Relaxed point defects in Pd2S3 (Pmmn)

Each is one defect in a periodic cell, named by the atoms that it adds and removes. Nearby atoms may have rearranged, and its site needn't be the most stable one. Unless it was free, the lattice is the bulk crystal's, which may come from another functional.

One Pd vacancy (Pd23S36), relaxed in r2SCAN+rVV10:
59
Lattice="5.7133 -5.7909 6.4086 5.7133 -5.7909 -6.4086 -5.7133 23.1634 0" pbc="T T T"
S 1.439 13.05 -5.135
S 4.274 -2.51 -4.575
S 4.274 -0.428 -4.606
S 4.275 3.297 -4.609
S 1.566 0.426 -1.921
S 7.134 -5.379 -1.809
S 7.129 -3.298 -1.807
S 7.126 0.411 -1.79
S 1.4 2.456 -1.774
S 1.419 6.174 -1.801
S 1.407 8.256 -1.808
S 1.478 11.96 -1.801
S 1.454 14.043 -1.793
S 4.263 -1.416 -1.28
S 4.303 4.365 -1.293
S -1.429 10.132 -1.287
S -1.413 15.913 -1.278
S 4.273 10.099 -1.246
Pd 5.713 -5.791 0
Pd 8.557 -5.798 -0.001
Pd 2.839 -2.869 -0.009
Pd 5.7 -2.877 -0.006
Pd 8.558 -2.895 -0.005
Pd 2.753 0.011 -0.003
Pd 5.679 0.025 0.008
Pd 0 2.855 0.018
Pd 2.877 2.911 0.019
Pd 5.728 2.918 0.002
Pd -0.01 5.759 0.011
Pd 2.857 5.791 0
Pd 5.723 5.823 -0.011
Pd -0.014 8.664 -0.002
Pd 2.836 8.671 -0.019
Pd 5.713 8.726 -0.018
Pd -2.857 11.582 0
Pd 0.034 11.556 -0.008
Pd 2.96 11.571 0.003
Pd -2.844 14.477 0.005
Pd 0.013 14.459 0.006
Pd 2.874 14.45 0.009
Pd -2.843 17.379 0.001
S 1.44 1.483 1.246
S 7.126 -4.332 1.278
S 7.143 1.45 1.287
S 1.41 7.217 1.293
S 1.45 12.998 1.28
S 4.259 -2.461 1.793
S 4.235 -0.379 1.801
S 4.306 3.326 1.808
S 4.294 5.408 1.801
S 4.313 9.126 1.774
S -1.413 11.171 1.79
S -1.416 14.88 1.807
S -1.421 16.961 1.809
S 4.148 11.156 1.921
S 1.438 8.285 4.609
S 1.44 12.01 4.606
S 1.44 14.092 4.575
S 4.274 -1.468 5.135

One interstitial H atom (HPd24S36, charge -1), loosely relaxed in r2SCAN+rVV10:
61
Lattice="5.7133 -5.7909 6.4086 5.7133 -5.7909 -6.4086 5.7133 11.5817 0" pbc="T T T"
Pd 8.579 0.013 -6.396
S 7.49 -4.329 -4.881
S 10.03 -0.309 -4.598
S 10.001 3.372 -4.642
S 9.936 5.457 -4.643
H 8.406 -4.323 -3.89
S 12.8 0.398 -1.857
S 12.814 2.477 -1.856
S 7.106 -5.383 -1.751
S 12.828 -3.353 -1.801
S 7.166 0.404 -1.81
S 7.161 2.477 -1.821
S 7.154 6.246 -1.803
S 7.178 8.325 -1.795
S 7.112 -3.302 -1.743
S 9.924 -7.197 -1.297
S 9.975 -1.492 -1.28
S 4.307 4.361 -1.269
S 9.984 4.377 -1.289
S 4.304 -1.446 -1.25
Pd 11.377 -8.748 -0.082
Pd 14.264 -0.002 -0.082
Pd 14.269 2.861 -0.07
Pd 11.433 -5.876 0.012
Pd 8.54 -5.799 0.022
Pd 2.867 -2.88 0.031
Pd 5.706 -2.915 0.048
Pd 8.556 -2.915 0.036
Pd 11.405 -2.942 0.003
Pd 14.255 -2.922 -0.018
Pd 5.76 -0.015 0.012
Pd 8.584 -0.01 -0.001
Pd 11.413 -0.031 -0.024
Pd 5.764 2.934 -0.004
Pd 8.587 2.895 -0.025
Pd 11.414 2.901 -0.028
Pd 8.561 5.808 0.013
Pd 11.407 5.79 0.041
Pd 5.716 5.857 -0.017
Pd 5.728 8.757 -0.009
Pd 2.917 -0.024 0.107
Pd 2.919 2.951 0.106
S 12.827 1.433 1.23
S 7.129 -4.356 1.349
S 12.814 -4.374 1.296
S 7.174 1.456 1.28
S 7.133 7.273 1.286
S 9.94 -8.382 1.784
S 10.013 -6.298 1.797
S 10 -2.505 1.817
S 4.401 -0.465 1.844
S 10.015 -0.427 1.801
S 10.004 3.284 1.786
S 4.413 3.409 1.828
S 9.971 5.36 1.827
S 4.296 -2.537 1.855
S 7.149 0.359 4.617
S 7.224 -5.369 4.686
S 7.223 -3.306 4.689
S 9.93 4.282 5.09
Pd 5.658 -5.735 6.313

One interstitial H atom (HPd48S72, charge +1), relaxed in r2SCAN+rVV10:
121
Lattice="-11.4266 5.7909 6.4086 -5.7133 -11.5817 -6.4086 5.7133 -11.5817 6.4086" pbc="T T T"
S -4.288 -16.955 -1.797
S -4.288 -14.878 -1.797
S -10.001 -11.174 -1.798
S -4.285 -11.173 -1.793
S -10.006 -9.096 -1.793
S -4.287 -9.095 -1.793
S -4.287 -5.391 -1.798
S -1.43 -18.784 -1.286
S -7.145 -13.027 -1.279
S -1.427 -13.032 -1.279
S -12.862 -7.233 -1.28
S -7.147 -7.237 -1.278
S -1.427 -7.236 -1.279
H -1.063 -21.715 -0.259
Pd -2.842 -20.264 0.003
Pd -0.037 -20.275 0.002
Pd -2.859 -17.362 0.003
Pd -5.716 -14.473 -0.001
Pd -2.858 -14.475 0.004
Pd 0.002 -14.476 0.002
Pd -8.573 -11.579 0
Pd -5.719 -11.576 0.001
Pd -2.857 -11.584 0.004
Pd 0 -11.581 -0.001
Pd -11.434 -8.684 0.004
Pd -8.575 -8.684 0.001
Pd -5.717 -8.683 0.002
Pd -2.856 -8.686 0.003
Pd -0.001 -8.686 0
Pd -14.301 -5.787 -0.004
Pd -11.431 -5.789 0.004
Pd -8.576 -5.788 0.001
Pd -5.72 -5.787 -0.002
Pd -2.859 -5.795 0.004
Pd -5.716 -2.895 -0.002
Pd -2.858 -2.911 0.003
S -4.291 -15.922 1.282
S -10.003 -10.132 1.28
S -4.287 -10.132 1.282
S -15.708 -4.342 1.294
S -10.002 -4.34 1.283
S -4.292 -4.346 1.282
S -1.445 -19.812 1.839
S -1.431 -17.75 1.809
S -7.143 -14.063 1.797
S -1.426 -14.063 1.798
S -7.146 -11.985 1.799
S -1.427 -11.986 1.8
S -12.861 -8.278 1.799
S -7.145 -8.276 1.798
S -1.426 -8.281 1.8
S -12.867 -6.201 1.793
S -7.148 -6.199 1.797
S -1.427 -6.203 1.797
S -12.865 -2.481 1.792
S -7.141 -2.484 1.797
S -1.429 -2.516 1.807
S -1.445 -0.453 1.839
S -7.133 -0.407 1.792
S -9.998 -16.964 4.596
S -4.292 -16.962 4.613
S -10.002 -14.883 4.598
S -4.291 -14.885 4.615
S 1.423 -14.895 4.612
S -9.995 -11.166 4.607
S -4.284 -11.174 4.614
S 1.44 -11.171 4.606
S -10 -9.089 4.606
S -4.281 -9.097 4.612
S 1.437 -9.094 4.605
S -9.999 -5.382 4.61
S -4.282 -5.385 4.613
S -10.001 -3.304 4.61
S -4.288 -3.307 4.612
S -9.998 0.404 4.604
S -9.997 2.481 4.605
S 4.283 -13.066 5.122
S -7.147 -13.031 5.129
S -1.425 -13.028 5.126
S -7.139 -7.241 5.128
S -1.423 -7.241 5.127
S -7.141 -1.447 5.128
Pd -8.591 -14.471 6.405
Pd -5.719 -14.478 6.412
Pd -2.859 -14.473 6.41
Pd -11.425 -11.576 6.406
Pd -8.572 -11.58 6.405
Pd -5.713 -11.586 6.413
Pd -2.851 -11.581 6.408
Pd 0.01 -11.582 6.402
Pd 2.87 -11.592 6.413
Pd 5.678 -11.575 6.409
Pd -8.571 -8.689 6.405
Pd -5.708 -8.689 6.409
Pd -2.849 -8.69 6.408
Pd 0.012 -8.686 6.403
Pd -8.569 -5.789 6.405
Pd -5.71 -5.795 6.41
Pd -2.853 -5.795 6.41
Pd -0.004 -5.787 6.406
Pd -8.572 -2.893 6.406
Pd -5.714 -2.898 6.41
Pd -2.859 -2.895 6.409
Pd -11.423 -0.001 6.409
Pd -8.571 0.007 6.404
Pd -5.713 -0.003 6.41
Pd -11.424 2.891 6.405
Pd -8.576 2.9 6.405
S -9.998 -10.136 7.691
S -4.281 -10.137 7.688
S 1.437 -10.135 7.69
S -9.999 -4.343 7.687
S -4.282 -4.345 7.689
S -9.998 1.452 7.69
S -7.145 -11.986 8.207
S -7.14 -8.277 8.201
S -1.417 -8.278 8.201
S -7.142 -6.199 8.205
S -1.427 -6.2 8.208
S -7.142 -2.487 8.205
S -7.146 -0.409 8.203

One interstitial H atom (HPd48S72, atomic moments summing to 0.8 μB), relaxed in r2SCAN+rVV10:
121
Lattice="-11.4266 5.7909 6.4086 -5.7133 -11.5817 -6.4086 5.7133 -11.5817 6.4086" pbc="T T T"
S -4.3 -16.947 -1.804
S -4.294 -14.869 -1.796
S -10.002 -11.174 -1.796
S -4.287 -11.173 -1.793
S -10.005 -9.096 -1.794
S -4.288 -9.096 -1.793
S -4.294 -5.396 -1.793
S -1.438 -18.77 -1.279
S -7.15 -13.024 -1.276
S -1.426 -13.033 -1.278
S -12.851 -7.239 -1.283
S -7.148 -7.242 -1.277
S -1.427 -7.237 -1.278
H -0.971 -21.709 -0.287
Pd -2.828 -20.258 0.01
Pd -0.032 -20.274 -0.008
Pd -2.88 -17.361 -0.005
Pd -5.724 -14.467 0.004
Pd -2.858 -14.475 0.004
Pd 0.002 -14.48 0.004
Pd -11.425 -11.584 0.006
Pd -8.574 -11.579 0.002
Pd -5.718 -11.576 0.004
Pd -2.856 -11.584 0.004
Pd 0.003 -11.584 0.002
Pd -11.431 -8.689 0.006
Pd -8.573 -8.688 0.003
Pd -5.716 -8.687 0.006
Pd -2.854 -8.688 0.004
Pd -14.285 -5.791 -0.009
Pd -11.428 -5.792 0.002
Pd -8.578 -5.792 0.003
Pd -5.725 -5.795 0.008
Pd -2.859 -5.796 0.005
Pd 0.001 -5.789 0.003
Pd -8.573 -2.893 0.003
Pd -5.721 -2.898 -0.001
Pd -2.874 -2.911 -0.003
S -4.3 -15.913 1.285
S -10.001 -10.133 1.287
S -4.283 -10.133 1.287
S -4.3 -4.353 1.288
S -15.663 -4.34 1.299
S -10.001 -4.341 1.287
S -1.442 -17.739 1.804
S -7.149 -14.063 1.808
S -1.426 -14.071 1.802
S -7.149 -11.983 1.806
S -1.426 -11.992 1.801
S -12.861 -8.276 1.802
S -7.147 -8.278 1.805
S -1.422 -8.278 1.801
S -12.864 -6.197 1.798
S -7.154 -6.2 1.806
S -1.428 -6.199 1.802
S -12.861 -2.481 1.799
S -7.141 -2.482 1.801
S -1.434 -2.523 1.806
S -7.131 -0.404 1.8
S -1.468 -19.803 1.872
S -1.465 -0.46 1.866
S -9.954 -16.951 4.577
S -4.287 -16.964 4.611
S -9.956 -14.888 4.577
S -4.288 -14.886 4.614
S 1.414 -14.9 4.608
S -9.993 -11.173 4.605
S -4.278 -11.177 4.615
S 1.444 -11.173 4.612
S -9.999 -9.095 4.609
S -4.277 -9.099 4.613
S 1.445 -9.098 4.612
S -9.995 -5.384 4.612
S -4.281 -5.386 4.614
S -9.999 -3.305 4.61
S -4.289 -3.309 4.615
S -9.997 0.411 4.608
S -9.996 2.489 4.602
S 4.278 -13.078 5.128
S -7.135 -13.025 5.126
S -1.426 -13.031 5.129
S -7.139 -7.246 5.13
S -1.423 -7.24 5.13
S -7.141 -1.445 5.132
Pd -8.573 -14.468 6.403
Pd -5.714 -14.476 6.413
Pd -11.421 -11.581 6.408
Pd -8.569 -11.581 6.403
Pd -5.706 -11.583 6.416
Pd -2.845 -11.58 6.41
Pd 0.009 -11.581 6.407
Pd 2.882 -11.599 6.417
Pd 5.681 -11.568 6.395
Pd -8.566 -8.692 6.405
Pd -5.7 -8.686 6.413
Pd -2.843 -8.691 6.41
Pd 0.014 -8.685 6.407
Pd -8.565 -5.791 6.408
Pd -5.71 -5.796 6.414
Pd -2.855 -5.795 6.414
Pd -0.013 -5.782 6.404
Pd -11.423 -2.895 6.409
Pd -8.57 -2.894 6.408
Pd -5.715 -2.898 6.414
Pd -2.86 -2.895 6.414
Pd -8.568 0.008 6.406
Pd -11.42 2.896 6.407
Pd -8.572 2.902 6.402
S -9.997 -10.139 7.691
S -4.277 -10.136 7.695
S 1.436 -10.135 7.696
S -9.997 -4.345 7.689
S -4.283 -4.346 7.697
S -9.997 1.456 7.691
S -7.142 -11.984 8.207
S -7.134 -8.286 8.205
S -1.412 -8.28 8.208
S -7.141 -6.206 8.212
S -1.428 -6.201 8.214
S -7.144 -2.484 8.213
S -7.144 -0.404 8.21
